Relaxed surfaces of FeRu3Te4Zr4 (P-43m)

Miller indices refer to the conventional cell with roughly a = 6.2 Å. A slab's termination, or an adsorbate's site, needn't be the most stable one. Unless it was free, the lattice is the bulk crystal's, which may come from another functional.

A (110) slab (3 Fe, 9 Ru, 12 Te and 12 Zr atoms), relaxed in r2SCAN+rVV10 with the first 12 atoms held:
36
Lattice="6.2188 0 0 0 8.7947 0 0 0 26.0421" pbc="T T F"
Ru 3.109 2.199 11.946
Te 1.52 4.397 11.897
Zr 4.684 4.397 11.919
Ru 3.109 6.596 11.946
Te 1.52 0 11.995
Zr 4.684 0 11.974
Fe 0 0 14.145
Te 4.699 2.15 14.145
Zr 1.535 2.171 14.145
Ru 0 4.397 14.145
Zr 1.535 6.624 14.145
Te 4.699 6.645 14.145
Te 1.438 0 7.327
Te 1.393 4.397 7.446
Zr 4.625 0 7.644
Ru 3.152 2.19 7.734
Zr 4.661 4.397 7.704
Ru 3.152 6.605 7.734
Ru 6.195 0 9.747
Zr 1.593 2.226 9.69
Fe 6.16 4.397 9.743
Zr 1.593 6.568 9.69
Te 4.745 2.242 9.785
Te 4.745 6.552 9.785
Te 1.554 0 16.276
Te 1.562 4.397 16.332
Zr 4.721 0 16.368
Ru 3.063 2.197 16.35
Zr 4.733 4.397 16.411
Ru 3.063 6.598 16.35
Fe 0.004 4.397 18.306
Ru 0.006 0 18.359
Zr 1.464 2.257 18.443
Zr 1.464 6.538 18.443
Te 4.584 2.275 18.717
Te 4.584 6.52 18.717

A (100) slab (2 Fe, 6 Ru, 8 Te and 8 Zr atoms), relaxed in r2SCAN+rVV10:
24
Lattice="6.2188 0 0 0 6.2188 0 0 0 27.4376" pbc="T T F"
Ru 3.109 0 7.88
Te 4.833 1.636 8.999
Te 1.386 4.583 8.999
Zr 1.599 1.436 9.143
Zr 4.62 4.783 9.143
Fe 0 0 10.647
Ru 3.109 3.109 10.627
Zr 4.681 1.537 12.107
Zr 1.538 4.682 12.107
Te 1.52 1.527 12.163
Te 4.699 4.692 12.163
Ru 3.109 0 13.719
Ru 0 3.109 13.719
Zr 1.537 1.538 15.331
Te 4.692 1.52 15.274
Te 1.527 4.699 15.274
Zr 4.682 4.681 15.331
Fe 0 0 16.79
Ru 3.109 3.109 16.811
Zr 4.783 1.599 18.295
Zr 1.436 4.62 18.295
Te 1.636 1.386 18.439
Te 4.583 4.833 18.439
Ru 0 3.109 19.558

A (111) slab (3 Fe, 9 Ru, 12 Te and 12 Zr atoms), relaxed in r2SCAN+rVV10 with the first 12 atoms held:
36
Lattice="8.7947 0 0 4.3973 7.6164 0 0 0 24.0694" pbc="T T F"
Te 8.795 5.078 11.09
Te 2.247 1.298 11.17
Te 6.547 1.298 11.17
Te 4.397 5.021 11.17
Fe 4.397 2.539 12.048
Ru 8.795 2.539 12.048
Ru 6.596 6.347 12.048
Ru 10.993 6.347 12.048
Zr 4.397 0.032 12.934
Zr 2.226 3.792 12.934
Zr 6.568 3.792 12.934
Zr 0 0 12.979
Te 0 0 7.63
Te 6.671 3.852 7.67
Te 10.918 3.852 7.67
Te 8.795 7.529 7.67
Ru 2.215 1.279 8.486
Ru 6.58 1.279 8.486
Ru 4.397 5.059 8.486
Fe 8.795 5.078 8.508
Zr 8.795 2.557 9.337
Zr 6.612 6.338 9.337
Zr 10.977 6.338 9.337
Zr 4.397 2.539 9.358
Te 4.397 2.539 14.739
Te 8.795 2.488 14.767
Te 6.552 6.373 14.767
Te 11.038 6.373 14.767
Fe 0 0 15.582
Ru 6.613 3.818 15.613
Ru 10.976 3.818 15.613
Ru 8.795 7.597 15.613
Zr 2.116 1.222 16.491
Zr 6.678 1.222 16.491
Zr 8.795 5.078 16.522
Zr 4.397 5.173 16.491

A (221) slab (5 Fe, 15 Ru, 20 Te and 20 Zr atoms), relaxed in r2SCAN+rVV10 with the first 20 atoms held:
60
Lattice="8.7947 0 0 4.3973 13.192 0 0 0 25.3856" pbc="T T F"
Ru 2.199 6.596 11.116
Ru 6.596 6.596 11.116
Te 2.15 1.498 11.646
Te 6.645 1.498 11.646
Zr 4.397 8.089 11.615
Zr 8.795 8.071 11.667
Ru 4.397 2.932 12.153
Fe 8.795 2.932 12.153
Te 4.397 10.977 12.613
Zr 2.171 4.379 12.664
Zr 6.624 4.379 12.664
Te 8.795 10.945 12.705
Ru 6.596 12.459 13.189
Ru 10.993 12.459 13.189
Zr 4.397 0.742 13.74
Zr 8.795 0.76 13.688
Te 6.645 7.361 13.719
Te 10.945 7.361 13.719
Ru 4.397 8.795 14.226
Fe 8.795 8.795 14.226
Te 2.289 3.111 7.555
Te 6.506 3.111 7.555
Ru 8.795 4.431 8.189
Fe 4.397 4.435 8.253
Zr 2.273 5.91 8.601
Zr 6.522 5.91 8.601
Te 8.795 12.503 8.61
Te 4.397 12.437 8.669
Ru 2.186 0.772 9.062
Ru 6.608 0.772 9.062
Zr 4.397 2.257 9.55
Te 6.518 8.828 9.496
Te 11.072 8.828 9.496
Zr 8.795 2.266 9.562
Fe 4.397 10.302 10.112
Ru 8.795 10.266 10.119
Te 4.397 5.146 10.627
Zr 6.58 11.69 10.577
Zr 11.01 11.69 10.577
Te 8.795 5.125 10.671
Te 8.795 3.694 14.728
Te 4.397 3.655 14.775
Zr 6.62 10.274 14.8
Zr 10.97 10.274 14.8
Ru 2.215 5.133 15.236
Ru 6.58 5.133 15.236
Te 2.236 0.112 15.748
Te 6.558 0.112 15.748
Zr 4.397 6.62 15.817
Zr 8.795 6.676 15.761
Fe 4.397 1.494 16.223
Ru 8.795 1.5 16.262
Zr 2.28 2.931 16.799
Zr 6.515 2.931 16.799
Te 8.795 9.418 16.872
Te 4.397 9.414 16.99
Ru 6.588 11.182 17.187
Ru 11.001 11.182 17.187
Zr 4.397 12.518 17.742
Zr 8.795 12.626 17.7

A (221) slab (5 Fe, 15 Ru, 20 Te and 20 Zr atoms), relaxed in r2SCAN+rVV10 with the first 24 atoms held:
60
Lattice="8.7947 0 0 4.3973 13.192 0 0 0 24.8808" pbc="T T F"
Fe 4.397 4.397 10.609
Ru 8.795 4.397 10.609
Zr 2.226 5.845 11.121
Zr 6.568 5.845 11.121
Te 8.795 12.443 11.07
Te 4.397 12.41 11.162
Ru 2.199 0.733 11.646
Ru 6.596 0.733 11.646
Zr 4.397 2.226 12.145
Zr 8.795 2.208 12.197
Te 6.547 8.827 12.176
Te 11.042 8.827 12.176
Fe 4.397 10.26 12.682
Ru 8.795 10.26 12.682
Te 4.397 5.114 13.143
Te 8.795 5.082 13.235
Zr 6.568 11.708 13.194
Zr 11.021 11.708 13.194
Ru 2.199 6.596 13.719
Ru 6.596 6.596 13.719
Te 2.15 1.498 14.248
Te 6.645 1.498 14.248
Zr 4.397 8.089 14.218
Zr 8.795 8.071 14.269
Ru 2.208 2.337 7.677
Ru 6.587 2.337 7.677
Te 6.687 10.421 8.088
Te 10.902 10.421 8.088
Zr 8.795 3.58 8.171
Zr 4.397 3.654 8.253
Ru 4.397 11.711 8.644
Fe 8.795 11.687 8.683
Te 8.795 6.552 8.894
Zr 2.234 0.072 9.044
Zr 6.561 0.072 9.044
Te 4.397 6.506 9.006
Ru 6.579 8.083 9.603
Ru 11.01 8.083 9.603
Zr 4.397 9.54 10.089
Zr 8.795 9.512 10.076
Te 2.242 2.982 10.196
Te 6.552 2.982 10.196
Ru 4.397 2.893 14.676
Fe 8.795 2.872 14.676
Te 4.397 11.036 15.209
Te 8.795 11.022 15.256
Zr 2.174 4.392 15.406
Zr 6.621 4.392 15.406
Ru 6.603 12.476 15.742
Ru 10.986 12.476 15.742
Zr 4.397 0.774 16.333
Zr 8.795 0.798 16.276
Te 6.669 7.307 16.418
Te 10.92 7.307 16.418
Ru 4.397 8.909 16.623
Fe 8.795 8.941 16.589
Te 8.795 3.557 17.221
Zr 6.664 10.237 17.196
Zr 10.925 10.237 17.196
Te 4.397 3.602 17.314

A (100) slab (3 Fe, 9 Ru, 12 Te and 12 Zr atoms), relaxed in r2SCAN+rVV10 with the first 14 atoms held:
36
Lattice="6.2188 0 0 0 6.2188 0 0 0 33.6564" pbc="T T F"
Ru 3.109 0 13.719
Ru 0 3.109 13.719
Zr 1.535 1.535 15.293
Te 4.699 1.52 15.308
Te 1.52 4.699 15.308
Zr 4.684 4.684 15.293
Fe 0 0 16.828
Ru 3.109 3.109 16.828
Te 1.52 1.52 18.348
Te 4.699 4.699 18.348
Zr 4.684 1.535 18.363
Zr 1.535 4.684 18.363
Ru 3.109 0 19.938
Ru 0 3.109 19.938
Ru 3.109 0 7.878
Te 4.831 1.635 9.004
Te 1.387 4.584 9.004
Zr 1.599 1.437 9.138
Zr 4.62 4.782 9.138
Fe 0 0 10.649
Ru 3.109 3.109 10.626
Zr 4.681 1.536 12.115
Zr 1.538 4.682 12.115
Te 1.52 1.527 12.155
Te 4.699 4.692 12.155
Zr 1.536 1.538 21.542
Te 4.692 1.52 21.501
Te 1.527 4.699 21.501
Zr 4.682 4.681 21.542
Fe 0 0 23.007
Ru 3.109 3.109 23.03
Zr 4.782 1.599 24.518
Zr 1.437 4.62 24.518
Te 1.635 1.387 24.653
Te 4.584 4.831 24.653
Ru 0 3.109 25.778
